Relaxed structures from a DFT study of C on N's site next to P on Si's site in Si3N4 (P63/m)

They can include metastable forms and reference structures, such as a clean host or a free molecule. Learned potentials proposed many of the starting structures, and made any amorphous part.

A periodic cell (CN95PSi71, charge +1, net moment 1 μB), relaxed in HSE06:
168
Lattice="0 -13.1593 0 11.3963 -6.5797 0 -3.7988 6.5797 11.6104" pbc="T T T"
N 8.617 -15.336 0.725
Si 5.385 -14.684 0.725
Si 10.02 -14.32 0.717
N 5.197 -12.962 0.724
N 1.373 -11.191 0.724
N 8.978 -11.183 0.731
Si -0.207 -10.488 0.717
Si 7.385 -10.503 0.738
N 0.001 -8.777 0.709
N 4.813 -8.755 0.723
Si 1.589 -8.1 0.716
Si 9.175 -8.087 0.739
Si 6.199 -7.724 0.734
N 1.406 -6.376 0.723
N 9.006 -6.374 0.728
N 5.172 -4.593 0.722
Si 3.582 -3.904 0.723
N 1.005 -2.16 0.735
N 3.791 -2.192 0.728
Si 2.42 -1.144 0.727
N 7.592 -8.773 0.815
N 10.383 -17.566 2.175
Si 7.813 -15.825 2.179
N 6.225 -15.134 2.177
N 2.392 -13.359 2.178
N 10.004 -13.377 2.168
Si 5.164 -12.021 2.177
Si 9.816 -11.664 2.172
Si 2.207 -11.636 2.176
N 3.798 -10.967 2.178
N 6.581 -11.022 2.178
Si 3.999 -9.254 2.172
N 2.419 -8.55 2.169
N 10.037 -8.494 2.245
N 6.158 -6.756 2.17
Si 1.381 -5.43 2.174
Si 8.985 -5.409 2.158
Si 5.999 -5.034 2.174
N -0.002 -4.381 2.177
N 2.776 -4.403 2.177
N 7.605 -4.388 2.192
Si 0.245 -2.681 2.19
N 8.617 -15.328 3.63
Si 5.393 -14.687 3.631
Si 10.023 -14.316 3.628
N 5.194 -12.966 3.629
N 8.987 -11.252 3.627
N 1.372 -11.191 3.628
Si 7.405 -10.576 3.628
Si -0.205 -10.484 3.627
N 0.002 -8.775 3.625
N 4.79 -8.74 3.626
C 7.652 -8.746 3.628
Si 1.59 -8.099 3.625
P 9.246 -8.042 3.628
Si 6.148 -7.68 3.627
N 1.405 -6.374 3.628
N 9.066 -6.395 3.627
N 5.171 -4.591 3.629
Si 3.581 -3.902 3.629
N 1.041 -2.172 3.628
N 3.801 -2.193 3.631
Si 2.44 -1.14 3.629
N -1.359 -1.914 5.011
Si 5.164 -12.022 5.081
Si 2.207 -11.637 5.081
N 3.798 -10.968 5.079
N 6.581 -11.022 5.078
Si 3.999 -9.255 5.08
N 2.419 -8.55 5.08
N -1.393 -6.797 5.087
N 6.158 -6.757 5.085
Si 1.381 -5.43 5.082
Si 8.984 -5.41 5.097
Si -1.58 -5.083 5.083
Si 5.999 -5.034 5.083
N -0.002 -4.38 5.077
N 2.776 -4.402 5.082
N 7.604 -4.388 5.067
Si 0.245 -2.681 5.066
Si 7.813 -2.666 5.082
N 6.224 -1.976 5.087
N 2.393 -0.2 5.081
N -1.014 2.173 5.078
N 7.592 -8.773 6.442
N 8.615 -15.335 6.537
N 5.198 -12.963 6.535
N 1.373 -11.193 6.533
N 8.979 -11.181 6.524
Si -0.207 -10.487 6.535
Si 7.385 -10.503 6.518
N 0.001 -8.777 6.535
N 4.815 -8.758 6.528
Si 1.589 -8.099 6.533
Si 9.175 -8.087 6.516
Si -1.376 -7.74 6.539
Si 6.199 -7.725 6.52
N 1.406 -6.375 6.532
N 9.004 -6.374 6.526
N 5.172 -4.593 6.536
Si 3.582 -3.904 6.536
N 1.005 -2.159 6.521
N 3.791 -2.192 6.539
Si 5.385 -1.526 6.539
Si 2.42 -1.145 6.533
Si 5.176 -12.01 7.98
N 3.799 -10.968 7.985
N 6.58 -10.985 7.972
Si 4.007 -9.254 7.983
N 2.425 -8.549 7.982
N -1.411 -6.784 7.984
N 6.192 -6.786 7.973
Si 1.378 -5.428 7.985
Si -1.59 -5.061 7.982
Si 6.005 -5.058 7.983
N 0 -4.386 7.978
N 2.777 -4.402 7.987
N 7.597 -4.388 7.98
Si 0.209 -2.674 7.975
Si 7.806 -2.672 7.988
N -1.383 -1.973 7.953
N 6.219 -1.974 7.995
N 2.391 -0.205 7.986
Si -2.42 1.156 7.987
Si 2.208 1.519 7.985
N -1.019 2.17 7.982
Si 7.386 -10.489 9.426
N -0.003 -8.773 9.434
N 4.816 -8.754 9.432
N 7.595 -8.774 9.402
Si 1.589 -8.1 9.434
Si -1.382 -7.732 9.437
Si 6.214 -7.733 9.427
N 1.409 -6.375 9.435
N -2.425 -4.607 9.43
N 5.17 -4.613 9.435
Si 3.586 -3.91 9.44
N 1.011 -2.169 9.426
Si -2.211 -1.522 9.421
Si 5.386 -1.522 9.446
Si 2.415 -1.152 9.437
N -2.391 0.201 9.429
N 5.21 0.202 9.435
N 1.371 1.967 9.435
Si -0.212 2.673 9.434
N -2.788 4.41 9.442
N 3.795 -2.194 9.463
Si 5.178 -12.002 10.877
N 3.799 -10.968 10.89
N 6.58 -10.988 10.88
Si 4.008 -9.251 10.884
N 2.424 -8.551 10.885
N -1.413 -6.782 10.886
N 6.19 -6.786 10.88
Si 1.376 -5.429 10.887
Si -1.591 -5.059 10.882
Si 6.008 -5.063 10.884
N 0 -4.387 10.883
N 2.78 -4.403 10.895
N 7.597 -4.388 10.886
Si 0.208 -2.674 10.878
Si 7.806 -2.675 10.891
N -1.376 -1.97 10.872
N 6.214 -1.975 10.914
N 2.394 -0.206 10.891
Si -2.42 1.15 10.883
Si 2.207 1.522 10.885
N -1.023 2.174 10.884

A periodic cell (CN95PSi71), relaxed in HSE06:
168
Lattice="0 -13.1593 0 11.3963 -6.5797 0 -3.7988 6.5797 11.6104" pbc="T T T"
N 8.614 -15.341 0.723
Si 5.394 -14.681 0.724
Si 10.006 -14.314 0.724
N 5.209 -12.96 0.725
N 1.37 -11.192 0.725
N 8.987 -11.184 0.73
Si -0.213 -10.483 0.728
Si 7.393 -10.492 0.731
N 0 -8.761 0.725
N 4.825 -8.758 0.728
N 7.602 -8.778 0.731
Si 1.595 -8.102 0.748
Si 9.192 -8.106 0.727
Si 6.223 -7.736 0.729
N 9.003 -6.383 0.726
N 5.151 -4.619 0.73
Si 3.578 -3.896 0.707
N 1.025 -2.166 0.719
N 3.799 -2.191 0.724
Si 2.425 -1.144 0.722
N 1.428 -6.33 0.767
N 0.054 -4.407 2.138
N 10.372 -17.577 2.171
Si 7.812 -15.835 2.18
N 6.224 -15.137 2.175
N 2.393 -13.365 2.176
N 9.968 -13.372 2.171
Si 5.186 -12.02 2.18
Si 9.819 -11.656 2.176
Si 2.211 -11.639 2.177
N 3.809 -10.983 2.179
N 6.589 -11 2.179
Si 4.018 -9.271 2.175
N 2.424 -8.615 2.161
N 10.032 -8.57 2.178
N 6.191 -6.787 2.179
P 1.386 -5.434 2.189
Si 8.968 -5.432 2.175
Si 5.997 -5.065 2.178
N 2.714 -4.39 2.152
N 7.588 -4.391 2.177
Si 0.231 -2.664 2.172
N 8.621 -15.335 3.628
Si 5.387 -14.692 3.627
Si 10.041 -14.318 3.63
N 5.21 -12.968 3.63
N 1.369 -11.209 3.628
N 8.994 -11.18 3.622
Si -0.219 -10.51 3.629
Si 7.397 -10.493 3.627
N -0.006 -8.81 3.628
N 4.818 -8.762 3.628
N 7.6 -8.778 3.627
Si 1.591 -8.123 3.615
Si 9.19 -8.104 3.629
Si 6.216 -7.739 3.629
C 1.4 -6.362 3.566
N 9 -6.382 3.625
N 5.142 -4.626 3.622
Si 3.559 -3.916 3.641
N 1.019 -2.173 3.63
N 3.792 -2.205 3.613
Si 2.422 -1.152 3.628
Si 5.183 -12.013 5.078
Si 2.211 -11.642 5.08
N 3.805 -10.975 5.079
N 6.589 -10.996 5.075
Si 4.006 -9.259 5.08
N 2.417 -8.586 5.084
N -1.419 -6.785 5.081
N 6.186 -6.787 5.078
Si 1.369 -5.417 5.077
Si 8.965 -5.435 5.08
Si -1.584 -5.059 5.084
Si 5.993 -5.063 5.077
N -0.012 -4.363 5.104
N 2.765 -4.37 5.101
N 7.586 -4.391 5.073
Si 0.208 -2.662 5.09
Si 7.81 -2.676 5.075
N -1.373 -1.954 5.084
N 6.221 -1.978 5.079
N 2.397 -0.207 5.08
N -1.025 2.154 5.082
N 8.614 -15.337 6.529
N 5.214 -12.954 6.532
N 1.369 -11.198 6.531
N 8.968 -11.19 6.533
Si -0.214 -10.489 6.526
Si 7.385 -10.49 6.531
N -0.004 -8.775 6.531
N 4.817 -8.756 6.53
N 7.594 -8.775 6.531
Si 1.589 -8.096 6.522
Si 9.183 -8.099 6.536
Si -1.381 -7.732 6.529
Si 6.215 -7.734 6.53
N 1.409 -6.371 6.539
N 8.991 -6.377 6.537
N 5.165 -4.611 6.532
Si 3.584 -3.895 6.541
N 1.017 -2.159 6.539
N 3.803 -2.184 6.541
Si 5.393 -1.518 6.532
Si 2.422 -1.148 6.536
Si 5.176 -12.005 7.982
N 3.797 -10.965 7.984
N 6.577 -10.984 7.983
Si 4.007 -9.25 7.98
N 2.424 -8.547 7.981
N -1.411 -6.781 7.981
N 6.186 -6.784 7.982
Si 1.379 -5.426 7.984
Si -1.59 -5.057 7.982
Si 6.003 -5.06 7.981
N 0 -4.383 7.99
N 2.778 -4.398 7.991
N 7.594 -4.385 7.985
Si 0.211 -2.669 7.986
Si 7.809 -2.671 7.98
N -1.375 -1.963 7.989
N 6.226 -1.968 7.984
N 2.396 -0.201 7.988
Si -2.426 1.154 7.984
Si 2.207 1.521 7.982
N -1.022 2.171 7.98
Si 7.383 -10.485 9.434
N 0 -8.769 9.432
N 4.815 -8.753 9.434
N 7.596 -8.771 9.436
Si 1.592 -8.095 9.43
Si -1.377 -7.728 9.43
Si 6.216 -7.732 9.433
N 1.407 -6.372 9.438
N -2.427 -4.605 9.435
N 5.171 -4.609 9.435
Si 3.586 -3.905 9.439
N 1.016 -2.167 9.438
N 3.799 -2.191 9.441
Si -2.211 -1.515 9.44
Si 5.388 -1.517 9.433
Si 2.42 -1.151 9.437
N -2.398 0.21 9.445
N 5.207 0.206 9.434
N 1.369 1.968 9.435
Si -0.21 2.678 9.422
N -2.778 4.409 9.431
Si 5.176 -12.009 10.887
N 3.793 -10.971 10.89
N 6.575 -10.982 10.887
Si 4.008 -9.257 10.883
N 2.425 -8.553 10.882
N -1.404 -6.779 10.882
N 6.192 -6.781 10.885
Si 1.377 -5.424 10.888
Si -1.592 -5.056 10.885
Si 6.007 -5.058 10.883
N -0.002 -4.379 10.889
N 2.785 -4.411 10.892
N 7.596 -4.379 10.887
Si 0.211 -2.664 10.89
Si 7.81 -2.663 10.88
N 6.227 -1.967 10.884
N -1.371 -1.939 10.897
N 2.39 -0.205 10.89
Si -2.421 1.174 10.881
Si 2.201 1.517 10.887
N -1.022 2.182 10.874

A periodic cell (CN95PSi71, charge -2), relaxed in HSE06:
168
Lattice="0 -13.1593 0 11.3963 -6.5797 0 -3.7988 6.5797 11.6104" pbc="T T T"
N 8.618 -15.334 0.725
Si 5.394 -14.671 0.723
Si 10.023 -14.311 0.733
N 5.223 -12.951 0.713
N 1.362 -11.212 0.716
N 8.968 -11.196 0.729
Si -0.212 -10.49 0.723
Si 7.388 -10.49 0.724
N -0.003 -8.777 0.712
N 4.813 -8.756 0.724
N 7.596 -8.774 0.722
Si 1.594 -8.101 0.737
Si 9.189 -8.104 0.733
Si 6.214 -7.737 0.729
N 8.992 -6.379 0.718
N 5.164 -4.608 0.723
Si 3.58 -3.887 0.729
N 1.014 -2.158 0.728
N 3.807 -2.175 0.711
Si 2.418 -1.148 0.725
N 1.434 -6.374 0.758
N 2.388 -8.699 2.142
N 0.002 -4.382 2.147
N 10.371 -17.587 2.165
Si 7.811 -15.83 2.179
N 6.228 -15.122 2.175
N 2.402 -13.358 2.171
N 9.994 -13.369 2.178
Si 5.189 -12.01 2.169
Si 2.208 -11.638 2.172
Si 9.819 -11.637 2.194
N 3.808 -10.989 2.178
N 6.569 -10.97 2.168
Si 4.002 -9.275 2.172
N 10.02 -8.54 2.182
N 6.179 -6.784 2.177
Si 8.96 -5.427 2.169
Si 5.996 -5.058 2.176
N 7.587 -4.383 2.161
N 2.771 -4.318 2.171
Si 0.215 -2.68 2.196
Si 1.409 -5.423 2.274
N 8.618 -15.341 3.625
Si 5.399 -14.666 3.63
Si 10.033 -14.309 3.641
N 5.239 -12.948 3.624
N 1.357 -11.222 3.624
N 8.938 -11.225 3.618
Si -0.227 -10.515 3.626
Si 7.394 -10.491 3.625
N -0.025 -8.817 3.615
N 4.794 -8.75 3.63
N 7.589 -8.77 3.622
Si 1.586 -8.171 3.621
Si 9.184 -8.084 3.637
Si 6.205 -7.736 3.633
N 8.968 -6.361 3.618
N 5.17 -4.593 3.62
Si 3.585 -3.856 3.623
N 3.807 -2.153 3.634
N 1.01 -2.141 3.629
Si 2.402 -1.141 3.631
C 1.627 -6.419 3.706
Si 5.192 -12.004 5.075
Si 2.207 -11.632 5.081
N 3.809 -10.985 5.08
N 6.57 -10.965 5.077
Si 3.997 -9.267 5.087
N 2.359 -8.736 5.107
N -1.452 -6.797 5.081
N 6.208 -6.781 5.081
P 2.618 -6.076 5.088
Si 8.953 -5.435 5.085
Si 5.988 -5.06 5.081
Si -1.534 -5.038 5.079
N 7.583 -4.384 5.079
N -0.09 -4.315 5.096
N 2.818 -4.341 5.09
Si 0.187 -2.724 5.08
Si 7.812 -2.672 5.078
N 6.231 -1.96 5.08
N -1.366 -1.858 5.08
N 2.401 -0.192 5.083
N -1.029 2.147 5.084
N 8.613 -15.344 6.537
N 5.235 -12.947 6.53
N 1.357 -11.213 6.539
N 8.933 -11.231 6.541
Si -0.225 -10.502 6.534
Si 7.391 -10.491 6.531
N -0.025 -8.79 6.548
N 4.81 -8.757 6.536
N 7.593 -8.771 6.537
Si 9.187 -8.086 6.525
Si -1.386 -7.725 6.518
Si 6.213 -7.734 6.529
N 1.567 -6.442 6.544
N 5.191 -4.58 6.546
Si 3.609 -3.856 6.536
N 3.809 -2.153 6.541
N 1.015 -2.146 6.532
Si 5.402 -1.506 6.532
Si 2.404 -1.143 6.53
Si 1.578 -8.162 6.553
N 8.972 -6.363 6.552
Si 1.403 -5.437 7.911
Si 5.184 -12.008 7.982
N 3.8 -10.982 7.983
N 6.565 -10.971 7.988
Si 4.01 -9.269 7.987
N 2.408 -8.637 8.011
N -1.4 -6.79 7.98
N 6.181 -6.783 7.985
Si -1.585 -5.061 7.963
Si 6.008 -5.057 7.989
N 0.011 -4.402 7.993
N 2.788 -4.378 7.972
N 7.595 -4.383 8.003
Si 0.216 -2.687 7.959
Si 7.811 -2.672 7.988
N -1.374 -1.971 7.98
N 6.23 -1.963 7.987
N 2.398 -0.201 7.991
Si -2.429 1.153 8.002
Si 2.204 1.518 7.986
N -1.024 2.165 7.993
Si 7.389 -10.487 9.43
N 0.002 -8.775 9.441
N 4.818 -8.756 9.436
N 7.598 -8.772 9.433
Si 1.594 -8.1 9.433
Si -1.374 -7.732 9.429
Si 6.22 -7.733 9.435
N 1.429 -6.374 9.411
N -2.427 -4.616 9.427
N 5.171 -4.609 9.44
Si 3.584 -3.907 9.428
N 1.014 -2.175 9.429
N 3.8 -2.191 9.439
Si -2.204 -1.521 9.432
Si 5.39 -1.522 9.438
Si 2.414 -1.157 9.433
N 5.211 0.202 9.433
N 1.364 1.957 9.44
Si -0.216 2.672 9.44
N -2.779 4.409 9.439
N -2.393 0.203 9.452
Si 5.176 -12.008 10.882
N 3.795 -10.969 10.88
N 6.576 -10.988 10.881
Si 4.011 -9.253 10.886
N 2.431 -8.549 10.888
N -1.401 -6.784 10.879
N 6.187 -6.785 10.886
Si 1.381 -5.429 10.861
Si -1.591 -5.063 10.877
Si 6.009 -5.059 10.893
N 0 -4.39 10.887
N 2.779 -4.402 10.88
N 7.601 -4.39 10.885
Si 0.207 -2.674 10.879
Si 7.814 -2.676 10.894
N -1.375 -1.972 10.881
N 6.226 -1.972 10.888
N 2.387 -0.208 10.888
Si -2.416 1.143 10.921
Si 2.202 1.516 10.888
N -1.023 2.182 10.89

A periodic cell (CN95PSi71, charge +1, net moment 1 μB), relaxed in DD-r2SCAN (24.8% exact exchange):
168
Lattice="0 -13.1054 0 11.3496 -6.5527 0 -3.7832 6.5527 11.5686" pbc="T T T"
N 8.581 -15.274 0.723
Si 5.363 -14.621 0.722
Si 9.979 -14.263 0.714
N 5.176 -12.905 0.722
N 1.371 -11.146 0.721
N 8.945 -11.137 0.729
Si 7.358 -10.459 0.734
Si -0.202 -10.444 0.715
N 0.002 -8.741 0.708
N 4.792 -8.721 0.721
Si 1.582 -8.064 0.714
Si 9.137 -8.051 0.735
Si 6.173 -7.695 0.731
N 1.401 -6.347 0.721
N 8.97 -6.344 0.726
N 5.154 -4.575 0.719
Si 3.571 -3.887 0.721
N 1 -2.152 0.733
N 3.776 -2.182 0.725
Si 2.409 -1.141 0.724
N 7.562 -8.736 0.808
Si 8.951 -5.384 2.15
N 10.343 -17.492 2.167
Si 7.779 -15.759 2.171
N 6.198 -15.07 2.169
N 2.383 -13.306 2.17
N 9.964 -13.324 2.161
Si 5.146 -11.969 2.169
Si 2.199 -11.591 2.168
Si 9.778 -11.617 2.164
N 6.557 -10.974 2.17
N 3.783 -10.922 2.17
Si 3.981 -9.216 2.164
N 2.408 -8.513 2.162
N 9.994 -8.458 2.236
N 6.134 -6.731 2.162
Si 1.379 -5.405 2.167
Si 5.977 -5.015 2.166
N -0.001 -4.362 2.17
N 2.768 -4.383 2.169
N 7.575 -4.37 2.184
Si 0.242 -2.669 2.182
N 8.581 -15.265 3.617
Si 5.37 -14.623 3.618
Si 9.981 -14.258 3.615
N 5.175 -12.909 3.616
N 8.953 -11.207 3.615
N 1.37 -11.146 3.615
Si 7.377 -10.536 3.615
Si -0.2 -10.44 3.614
N 0.003 -8.738 3.612
N 4.769 -8.705 3.613
C 7.622 -8.709 3.615
Si 1.584 -8.063 3.613
P 9.21 -8.005 3.615
Si 6.119 -7.648 3.614
N 9.031 -6.366 3.614
N 1.4 -6.345 3.615
N 5.153 -4.573 3.616
Si 3.57 -3.886 3.616
N 1.034 -2.164 3.615
N 3.786 -2.183 3.618
Si 2.428 -1.137 3.616
N 7.574 -4.37 5.049
Si 0.242 -2.669 5.049
N -1.356 -1.905 4.994
Si 5.146 -11.969 5.063
Si 2.199 -11.591 5.063
N 6.557 -10.975 5.061
N 3.783 -10.922 5.061
Si 3.981 -9.216 5.062
N 2.408 -8.513 5.062
N -1.386 -6.771 5.069
N 6.134 -6.731 5.067
Si 1.379 -5.405 5.063
Si 8.95 -5.384 5.079
Si -1.572 -5.064 5.066
Si 5.977 -5.016 5.065
N -0.001 -4.362 5.059
N 2.768 -4.382 5.064
Si 7.779 -2.653 5.064
N 6.198 -1.965 5.068
N 2.384 -0.201 5.063
N -1.007 2.166 5.06
N 7.562 -8.736 6.423
N 8.579 -15.273 6.513
N 5.178 -12.907 6.511
N 1.37 -11.148 6.509
N 8.945 -11.135 6.5
Si 7.358 -10.459 6.496
Si -0.202 -10.444 6.512
N 0.002 -8.74 6.512
N 4.794 -8.722 6.505
Si 1.582 -8.063 6.51
Si 9.136 -8.051 6.495
Si -1.371 -7.709 6.515
Si 6.173 -7.695 6.497
N 1.401 -6.345 6.509
N 8.968 -6.345 6.503
N 5.154 -4.575 6.513
Si 3.571 -3.888 6.513
N 1 -2.151 6.498
N 3.777 -2.182 6.515
Si 5.363 -1.516 6.516
Si 2.409 -1.142 6.509
N 6.556 -10.939 7.944
N 6.167 -6.759 7.945
N 0.001 -4.367 7.949
Si 0.206 -2.662 7.947
N -1.378 -1.963 7.925
Si 5.158 -11.958 7.952
N 3.785 -10.923 7.956
Si 3.989 -9.215 7.955
N 2.414 -8.512 7.954
N -1.404 -6.758 7.955
Si 1.376 -5.403 7.956
Si -1.581 -5.042 7.954
Si 5.983 -5.04 7.954
N 2.768 -4.383 7.958
N 7.567 -4.369 7.951
Si 7.773 -2.66 7.959
N 6.193 -1.964 7.965
N 2.382 -0.206 7.957
Si -2.408 1.154 7.959
Si 2.201 1.511 7.956
N -1.012 2.164 7.953
Si 7.359 -10.446 9.392
N -0.002 -8.736 9.4
N 4.796 -8.719 9.399
N 7.565 -8.737 9.371
Si 1.582 -8.063 9.4
Si -1.377 -7.702 9.403
Si 6.188 -7.703 9.393
N 1.404 -6.346 9.401
N -2.412 -4.589 9.396
N 5.152 -4.594 9.401
Si 3.574 -3.894 9.405
N 1.006 -2.161 9.392
N 3.781 -2.184 9.427
Si -2.202 -1.512 9.388
Si 5.364 -1.512 9.411
Si 2.405 -1.149 9.403
N -2.381 0.203 9.396
N 5.19 0.204 9.401
N 1.369 1.959 9.401
Si -0.208 2.662 9.401
N -2.778 4.391 9.408
Si 5.159 -11.95 10.838
N 6.556 -10.941 10.841
Si 3.99 -9.212 10.845
N 2.413 -8.514 10.846
N -1.406 -6.756 10.846
N 6.166 -6.76 10.841
Si 1.374 -5.404 10.848
Si -1.582 -5.04 10.843
Si 5.985 -5.044 10.844
N 0.001 -4.368 10.844
N 7.567 -4.369 10.847
Si 0.206 -2.662 10.84
N -1.371 -1.961 10.834
Si -2.407 1.148 10.844
Si 2.2 1.514 10.846
N -1.015 2.167 10.845
N 3.784 -10.922 10.851
N 2.772 -4.383 10.855
Si 7.773 -2.663 10.852
N 6.188 -1.965 10.874
N 2.385 -0.207 10.852

A periodic cell (CN95PSi71), relaxed in DD-r2SCAN (24.8% exact exchange):
168
Lattice="0 -13.1054 0 11.3496 -6.5527 0 -3.7832 6.5527 11.5686" pbc="T T T"
N 8.576 -15.278 0.72
Si 5.371 -14.617 0.721
Si 9.964 -14.256 0.721
N 5.188 -12.903 0.721
N 1.366 -11.146 0.722
N 8.952 -11.138 0.727
Si -0.21 -10.44 0.724
Si 7.365 -10.448 0.728
N 0 -8.724 0.722
N 4.803 -8.723 0.725
N 7.571 -8.741 0.727
Si 1.587 -8.066 0.745
Si 9.152 -8.069 0.724
Si 6.195 -7.706 0.726
N 8.966 -6.353 0.723
N 5.131 -4.6 0.726
Si 3.565 -3.879 0.704
N 1.018 -2.157 0.716
N 3.783 -2.181 0.721
Si 2.413 -1.14 0.719
N 1.422 -6.301 0.763
N 0.054 -4.388 2.13
N 2.704 -4.368 2.144
N 10.331 -17.502 2.163
Si 7.776 -15.769 2.171
N 6.196 -15.072 2.167
N 2.383 -13.312 2.167
N 9.928 -13.318 2.163
Si 5.166 -11.967 2.172
Si 2.202 -11.593 2.169
Si 9.779 -11.61 2.168
N 6.564 -10.952 2.171
N 3.793 -10.937 2.17
Si 3.998 -9.231 2.167
N 2.411 -8.578 2.152
N 9.989 -8.533 2.169
N 6.165 -6.761 2.17
P 1.383 -5.408 2.181
Si 8.933 -5.406 2.167
Si 5.973 -5.046 2.17
N 7.556 -4.372 2.168
Si 0.227 -2.651 2.164
N 8.582 -15.273 3.614
Si 5.363 -14.627 3.613
Si 9.996 -14.261 3.616
N 5.189 -12.911 3.616
N 1.365 -11.162 3.615
N 8.959 -11.134 3.608
Si -0.216 -10.466 3.615
Si 7.369 -10.449 3.613
N -0.007 -8.772 3.615
N 4.796 -8.726 3.614
N 7.568 -8.74 3.613
Si 1.584 -8.087 3.601
Si 9.151 -8.067 3.616
Si 6.188 -7.708 3.616
N 8.963 -6.352 3.611
C 1.401 -6.331 3.553
N 5.122 -4.607 3.608
Si 3.547 -3.898 3.628
N 1.012 -2.165 3.616
N 3.777 -2.194 3.599
Si 2.41 -1.148 3.615
Si 5.164 -11.96 5.059
Si 2.202 -11.595 5.061
N 3.789 -10.929 5.06
N 6.563 -10.948 5.056
Si 3.986 -9.22 5.062
N 2.404 -8.549 5.066
N -1.414 -6.758 5.062
N 6.16 -6.76 5.06
Si 1.367 -5.391 5.058
Si 8.93 -5.409 5.061
Si -1.577 -5.04 5.065
Si 5.968 -5.044 5.058
N 7.554 -4.372 5.054
N -0.012 -4.344 5.084
N 2.756 -4.347 5.082
Si 0.204 -2.65 5.071
Si 7.774 -2.663 5.057
N 6.193 -1.967 5.06
N -1.37 -1.944 5.065
N 2.387 -0.208 5.061
N -1.019 2.149 5.063
N 8.577 -15.274 6.505
N 5.192 -12.897 6.508
N 1.365 -11.152 6.507
N 8.933 -11.143 6.509
Si -0.211 -10.446 6.502
Si 7.357 -10.446 6.507
N -0.005 -8.737 6.507
N 4.795 -8.72 6.506
N 7.563 -8.737 6.507
Si 1.581 -8.059 6.498
Si 9.144 -8.062 6.511
Si -1.378 -7.701 6.504
Si 6.188 -7.703 6.506
N 1.404 -6.342 6.515
N 8.954 -6.347 6.513
N 5.145 -4.592 6.508
Si 3.572 -3.878 6.517
N 1.01 -2.15 6.514
N 3.787 -2.173 6.517
Si 5.37 -1.507 6.508
Si 2.41 -1.144 6.512
Si 5.157 -11.952 7.953
N 3.781 -10.919 7.954
N 6.552 -10.937 7.954
Si 3.987 -9.21 7.951
N 2.411 -8.51 7.952
N -1.406 -6.755 7.951
N 6.161 -6.757 7.953
Si 1.375 -5.4 7.954
Si -1.583 -5.037 7.953
Si 5.979 -5.04 7.952
N -0.001 -4.363 7.961
N 2.768 -4.377 7.961
N 7.562 -4.366 7.956
Si 0.207 -2.656 7.957
Si 7.774 -2.659 7.951
N -1.372 -1.953 7.96
N 6.198 -1.958 7.955
N 2.385 -0.201 7.958
Si -2.414 1.153 7.955
Si 2.199 1.513 7.953
N -1.016 2.165 7.95
Si 7.355 -10.442 9.4
N 0 -8.732 9.397
N 4.793 -8.718 9.399
N 7.565 -8.733 9.402
Si 1.584 -8.058 9.396
Si -1.374 -7.697 9.395
Si 6.188 -7.701 9.398
N 1.401 -6.342 9.404
N -2.415 -4.586 9.4
N 5.152 -4.59 9.4
Si 3.573 -3.888 9.405
N 1.01 -2.159 9.404
N 3.783 -2.181 9.406
Si -2.204 -1.505 9.405
Si 5.365 -1.507 9.399
Si 2.408 -1.147 9.402
N -2.389 0.212 9.411
N 5.185 0.209 9.4
N 1.365 1.96 9.4
Si -0.207 2.668 9.388
N -2.769 4.391 9.397
Si 5.156 -11.956 10.847
N 3.777 -10.925 10.85
N 6.55 -10.935 10.847
Si 3.988 -9.218 10.843
N 2.412 -8.516 10.843
N -1.398 -6.753 10.842
N 6.167 -6.755 10.846
Si 1.373 -5.398 10.848
Si -1.584 -5.036 10.845
Si 5.983 -5.039 10.843
N -0.002 -4.36 10.849
N 7.565 -4.36 10.847
Si 7.775 -2.651 10.84
N 6.199 -1.956 10.844
Si -2.41 1.173 10.841
Si 2.193 1.509 10.848
N -1.016 2.176 10.834
N 2.775 -4.39 10.852
Si 0.207 -2.651 10.851
N -1.368 -1.929 10.856
N 2.38 -0.206 10.85
